Relaxed structures from a DFT study of a free-standing (-111) film of 2 cation layers cut from monoclinic (P21/c) ZrO2; in-plane lattice relaxed, with areas as cut, bare

They can include metastable forms, forms that only their symmetry keeps from distorting, and reference structures, such as a clean host or a free molecule. Many lattices were held, and may come from another functional. Learned potentials proposed many of the starting structures, and made any amorphous part.

A film (16 O and 8 Zr atoms), relaxed in r2SCAN+rVV10 with the lattice free:
24
Lattice="6.5714 0.0299 0 3.1937 6.393 0 0 0 19.7" pbc="T T F"
O 8.363 4.108 6.983
O 5.383 3.425 7.351
O 0.314 0.168 7.452
O 3.824 0.021 7.791
Zr 3.509 4.416 7.867
Zr 5.256 1.51 8.212
Zr 2.018 0.886 8.449
O 3.359 2.424 8.426
Zr 6.992 4.364 8.39
O 7.109 2.279 8.988
O 5.103 5.297 9.162
O 8.807 4.923 9.451
O 5.073 1.413 10.249
O 2.206 1.009 10.538
O 6.772 4.056 10.711
Zr 6.887 1.971 11.31
O 3.951 3.882 11.273
Zr 5.292 5.42 11.25
Zr 8.625 4.825 11.488
Zr 3.799 1.89 11.833
O 3.486 6.284 11.909
O 6.995 6.137 12.248
O 1.926 2.88 12.349
O 5.517 2.227 12.717
